Relaxed surfaces of IrPd3Sb4 (P-3m1)

Miller indices refer to the conventional cell with roughly a = 4.1 Å, c = 11.2 Å. A slab's termination, or an adsorbate's site, needn't be the most stable one. Unless it was free, the lattice is the bulk crystal's, which may come from another functional.

A (10-11) slab (8 Ir, 24 Pd and 32 Sb atoms), relaxed in r2SCAN:
64
Lattice="8.1953 0 0 2.0488 11.7555 0 0 0 27.8525" pbc="T T F"
Sb 6.342 3.748 7.42
Sb 2.291 4.786 7.386
Pd 0.745 2.821 8.068
Sb 2.143 0.532 8.175
Pd 3.773 2.63 8.203
Sb 5.833 0.864 8.505
Pd 4.549 5.218 8.884
Pd 7.999 5.268 8.909
Sb 2.05 9.633 8.907
Sb 6.182 9.491 9.075
Ir 8.148 0.62 9.588
Pd 4.064 7.868 9.915
Pd 8.383 7.882 9.924
Sb 2.132 6.062 10.138
Ir 4.1 10.61 10.41
Sb 6.232 6.403 10.469
Ir 8.193 10.594 10.472
Sb 8.209 3.121 10.617
Sb 4.121 3.196 10.729
Pd 2.084 1.451 11.468
Pd 6.087 1.465 11.463
Sb 6.135 11.437 11.939
Sb 2.074 11.441 12.076
Pd 2.047 4.208 12.18
Pd 6.187 4.243 12.209
Sb 4.094 8.77 12.408
Sb 8.217 8.753 12.433
Pd 2.092 6.937 12.848
Pd 6.186 6.938 13.144
Sb 4.095 5.244 13.776
Sb 8.26 5.242 13.782
Ir 6.137 9.674 13.892
Ir 2.058 9.552 13.96
Sb 2.052 2.226 14.077
Sb 6.082 2.229 14.07
Pd 8.156 0.532 14.708
Pd 4.055 0.533 15.005
Sb 4.101 10.456 15.445
Sb 8.174 10.473 15.42
Pd 8.154 3.227 15.643
Pd 4.1 3.262 15.672
Sb 6.121 7.785 15.777
Sb 2.06 7.789 15.913
Pd 4.063 6.02 16.384
Pd 8.255 6.006 16.389
Sb 2.025 4.275 17.124
Sb 6.133 4.349 17.235
Sb 8.11 1.068 17.383
Ir 4.095 8.616 17.443
Ir 8.198 8.632 17.381
Sb 4.015 1.408 17.714
Pd 8.008 11.344 17.928
Pd 4.131 11.358 17.938
Ir 6.194 6.85 18.264
Sb 2.013 9.735 18.778
Pd 6.343 2.202 18.944
Sb 6.146 9.593 18.946
Pd 1.598 2.252 18.968
Sb 8.508 6.607 19.348
Pd 2.373 4.84 19.65
Sb 4.003 6.939 19.677
Pd 5.402 4.65 19.785
Sb 8 3.722 20.433
Sb 3.855 2.684 20.466

A (10-11) slab (4 Ir, 12 Pd and 16 Sb atoms), relaxed in r2SCAN with the first 12 atoms held:
32
Lattice="4.0977 0 0 2.0488 11.7555 0 0 0 27.6789" pbc="T T F"
Pd 2.049 6.954 11.393
Sb 4.098 5.242 12.091
Ir 2.049 9.613 12.235
Sb 2.049 2.229 12.378
Pd 4.098 0.517 13.077
Sb 4.098 10.488 13.753
Pd 4.098 3.2 13.926
Sb 2.049 7.666 14.1
Pd 4.098 5.882 14.776
Sb 2.049 4.17 15.474
Ir 4.098 8.542 15.618
Sb 4.098 1.158 15.761
Sb 2.049 9.851 7.434
Pd 4.098 5.219 7.763
Pd 4.098 8.026 8.111
Sb 2.049 6.439 8.711
Sb 4.098 2.967 8.95
Ir 4.098 10.596 8.957
Pd 2.049 1.465 9.806
Sb 2.049 11.554 10.356
Pd 2.049 4.217 10.484
Sb 4.098 8.722 10.748
Pd 4.098 11.231 16.462
Sb 2.049 9.478 17.069
Pd 2.049 2.196 17.372
Sb 4.098 6.591 17.535
Pd 2.049 4.932 18.046
Sb 4.098 3.28 18.857
Ir 2.049 7.632 18.88
Sb 2.049 0.163 19.15
Pd 2.049 10.314 19.564
Sb 4.098 8.473 20.351

A (10-10) slab (3 Ir, 9 Pd and 12 Sb atoms), relaxed in r2SCAN:
24
Lattice="4.0977 0 0 0 11.2071 0 0 0 23.7831" pbc="T T F"
Sb 0 9.89 7.307
Sb 0 4.041 7.353
Pd 2.049 2.711 8.533
Pd 2.049 5.469 8.459
Pd 2.049 8.357 8.504
Ir 2.049 11.108 8.468
Sb 0 6.892 9.406
Sb 0 1.282 9.484
Sb 2.049 4.178 10.822
Sb 2.049 9.901 10.751
Pd 0 8.423 11.771
Ir 0 0 11.892
Pd 0 5.604 11.892
Pd 0 2.784 12.012
Sb 2.049 1.306 13.032
Sb 2.049 7.029 12.961
Sb 0 9.925 14.299
Sb 0 4.315 14.378
Ir 2.049 0.099 15.315
Pd 2.049 2.85 15.279
Pd 2.049 5.738 15.325
Pd 2.049 8.496 15.25
Sb 0 7.167 16.43
Sb 0 1.317 16.476

A (10-13) slab (4 Ir, 12 Pd and 16 Sb atoms), relaxed in r2SCAN with the first 13 atoms held:
32
Lattice="4.0977 0 0 2.0488 15.4576 0 0 0 24.0811" pbc="T T F"
Sb 4.098 6.702 10.263
Pd 2.049 8.547 10.385
Sb 4.098 10.447 10.558
Pd 4.098 4.063 11.019
Sb 2.049 13.136 11.481
Pd 4.098 15.036 11.654
Sb 4.098 1.424 11.775
Ir 2.049 10.569 12.306
Sb 2.049 4.258 12.836
Pd 4.098 6.103 12.957
Sb 2.049 8.003 13.131
Pd 2.049 1.619 13.592
Sb 4.098 10.692 14.054
Sb 2.049 8.929 7.65
Pd 4.098 10.636 7.994
Sb 2.049 12.689 8.013
Sb 2.049 0.46 8.184
Pd 2.049 6.438 8.635
Sb 2.049 3.854 8.963
Pd 4.098 2.158 9.111
Ir 2.049 14.977 9.561
Ir 4.098 12.973 9.759
Pd 2.049 12.543 14.267
Sb 4.098 14.438 14.333
Ir 4.098 8.141 14.986
Pd 2.049 3.821 15.425
Sb 4.098 1.945 15.528
Sb 4.098 5.548 15.609
Pd 2.049 14.78 15.927
Pd 4.098 10.574 16.606
Sb 2.049 8.65 16.676
Sb 2.049 12.261 17.007

A (01-11) slab (4 Ir, 12 Pd and 16 Sb atoms), relaxed in r2SCAN with the first 12 atoms held:
32
Lattice="4.0977 0 0 -2.0488 11.7555 0 0 0 27.7479" pbc="T T F"
Pd 2.049 6.413 11.393
Sb 0 8.098 12.1
Pd 2.049 3.731 12.242
Sb 2.049 11.237 12.347
Ir 2.049 1.071 13.084
Sb 0 2.661 13.822
Pd 0 10.167 13.926
Sb 2.049 5.8 14.068
Pd 0 7.485 14.776
Sb 2.049 9.169 15.483
Pd 0 4.802 15.625
Sb 2.049 0.553 15.73
Sb 2.049 3.588 7.397
Pd 0 8.135 7.848
Pd 0 5.269 8.11
Sb 2.049 6.878 8.727
Pd 0 2.691 8.943
Sb 0 10.456 8.922
Ir 0 0.084 9.828
Sb 2.049 1.687 10.393
Pd 2.049 9.133 10.531
Sb 0 4.736 10.735
Ir 0 2.105 16.461
Sb 2.049 3.699 17.102
Pd 2.049 11.185 17.359
Sb 0 6.836 17.548
Pd 2.049 8.486 18.035
Pd 2.049 5.785 18.891
Sb 0 10.082 18.854
Sb 0 1.487 19.163
Ir 2.049 3.138 19.568
Sb 0 4.609 20.438
